Relaxed point defects in CdAl2O4 (Fd-3m)

Each is one defect in a periodic cell, named by the atoms that it adds and removes. Nearby atoms may have rearranged, and its site needn't be the most stable one. Unless it was free, the lattice is the bulk crystal's, which may come from another functional.

Al in place of one O atom (Al25Cd12O47, charge -2, atomic moments summing to 0.6 μB), loosely relaxed in r2SCAN:
84
Lattice="-8.3763 -4.1882 4.1882 -4.1882 4.1882 8.3763 -4.1882 8.3763 -4.1882" pbc="T T T"
Al -4.148 6.35 -2.098
O -6.082 6.459 -1.999
O -4.367 6.431 -0.221
O -6.117 8.175 -0.216
O -10.351 4.07 -0.095
Al -8.366 4.135 -0.067
Al -6.242 6.225 -0.102
Al -2.051 2.054 0.001
O -6.371 4.306 -0.003
O -8.117 6.013 0.123
O -3.99 1.914 0.167
Cd -7.366 9.393 1.035
Cd -7.417 1.091 1.129
Cd -11.202 5.676 1.377
Al -9.592 8.304 1.357
O -8.045 4.17 1.755
O -6.28 5.975 1.791
O -3.987 0.174 1.906
O -2.229 1.907 1.919
O -10.638 1.977 1.946
Al -6.124 4.127 1.909
Al -2.04 0.002 2.033
Al -10.449 0.005 2.134
Al -4.137 2.091 2.082
Al -8.117 6.001 2.11
O -6.042 2.286 2.158
O -4.242 3.997 2.172
O -12.677 4.072 2.232
O -8.591 -0.214 2.26
O -8.103 7.757 2.6
Al -11.216 8.308 2.998
Cd -5.188 -1.066 3.125
Cd -9.512 3.39 3.069
Cd -5.38 7.226 3.224
O -6.076 4.158 3.802
O -8.801 5.629 3.781
O -10.325 -0.214 3.993
O -4.372 2.357 3.969
O -8.514 -1.919 4.069
O -6.562 0.377 4.114
Al -6.399 2.268 4.055
Al -8.43 0.067 4.155
O -8.399 1.989 4.187
Al -12.649 4.135 4.216
Al -4.193 4.211 4.167
Al -8.285 8.436 4.297
O -8.208 10.288 4.375
O -10.827 4.169 4.537
O -12.457 6.015 4.463
Al -10.472 6 4.464
O -9.987 7.759 4.472
O -6.401 8.571 4.462
Cd -11.455 1.092 5.167
Cd -11.55 9.399 5.222
Cd -7.293 5.067 5.29
O -6.781 2.619 5.802
O -8.466 0.376 6.024
O -4.077 4.338 6.147
Al -8.528 2.267 6.184
O -12.585 4.308 6.21
O -8.122 8.567 6.178
O -10.79 5.976 6.3
Al -12.684 6.226 6.34
O -10.425 2.286 6.541
Al -10.674 4.127 6.458
O -8.781 4.158 6.507
O -6.13 6.405 6.453
O -14.582 6.457 6.499
O -12.8 8.175 6.464
Cd -9.358 7.225 7.203
Cd -5.328 2.927 7.256
Cd -9.455 -1.064 7.393
O -8.616 2.359 8.211
O -12.803 6.432 8.215
O -10.412 3.998 8.34
Al -10.502 2.091 8.446
Al -8.416 4.212 8.39
Al -14.68 6.348 8.434
O -6.435 4.338 8.506
O -10.677 0.173 8.595
O -12.417 1.914 8.592
O -10.664 1.905 10.354
Al -10.551 0 10.542
Al -12.582 2.053 10.533

Al in place of one Cd atom (Al25Cd11O48, charge +1), relaxed in r2SCAN:
84
Lattice="-8.3763 -4.1882 4.1882 -4.1882 4.1882 8.3763 -4.1882 8.3763 -4.1882" pbc="T T T"
Al -4.15 6.262 -2.124
O -6.041 6.496 -1.972
O -4.308 6.51 -0.236
O -6.051 8.245 -0.23
Al -2.077 2.052 0.03
O -10.462 4.169 0.002
Al -8.379 4.226 0.022
Al -6.254 6.303 -0.029
O -6.442 4.386 0.149
O -8.186 6.131 0.143
O -4.001 1.914 0.172
Al -11.515 5.232 1.044
Cd -7.364 1.046 1.058
Cd -7.314 9.409 1.051
O -4.001 0.169 1.917
O -10.625 1.882 1.937
O -2.255 1.92 1.922
O -8.196 4.368 1.912
O -6.443 6.129 1.888
Al -8.382 6.26 2.046
Al -2.077 0.025 2.057
Al -4.184 2.091 2.089
O -12.565 4.18 2.1
Al -6.264 4.198 2.078
O -10.461 6.295 2.091
O -4.346 4.022 2.248
O -8.598 8.152 2.222
O -8.508 -0.242 2.318
O -6.11 2.271 2.252
Cd -5.235 -1.032 3.121
Cd -9.421 3.153 3.141
Cd -5.218 7.307 3.137
O -4.353 2.261 4.014
O -6.107 4.032 4.004
O -8.608 6.409 3.953
O -10.341 8.151 3.962
O -10.24 -0.241 4.05
O -8.38 -2.093 4.181
Al -8.346 -0.005 4.212
Al -6.281 2.106 4.178
Al -12.539 4.227 4.183
Al -4.184 4.185 4.178
Al -10.511 6.263 4.19
Al -8.388 8.335 4.172
O -6.452 0.175 4.348
O -8.207 1.924 4.351
O -10.649 4.37 4.365
O -12.415 6.132 4.377
O -6.455 8.506 4.368
O -8.21 10.257 4.353
Cd -11.5 1.046 5.194
Cd -7.328 5.26 5.231
Cd -11.509 9.409 5.248
O -8.208 0.175 6.106
O -6.46 1.923 6.099
O -4.018 4.345 6.113
O -12.412 4.385 6.12
O -10.673 6.13 6.121
O -8.193 8.505 6.106
Al -6.313 -0.001 6.245
Al -8.38 2.107 6.276
Al -10.48 4.197 6.297
Al -12.591 6.302 6.309
Al -6.261 8.326 6.298
O -10.307 2.271 6.449
O -8.554 4.032 6.452
O -6.049 6.397 6.509
O -14.533 6.496 6.517
O -12.793 8.245 6.509
Cd -9.435 -1.032 7.324
Cd -5.236 3.118 7.321
Cd -9.423 7.307 7.347
O -8.544 2.262 8.205
O -10.31 4.021 8.214
O -12.796 6.509 8.252
Al -10.469 2.092 8.372
Al -8.377 4.186 8.376
Al -14.687 6.271 8.412
O -6.443 4.346 8.542
O -10.641 0.17 8.556
O -12.387 1.914 8.557
O -10.637 1.917 10.302
Al -10.504 0.023 10.475
Al -12.529 2.051 10.48
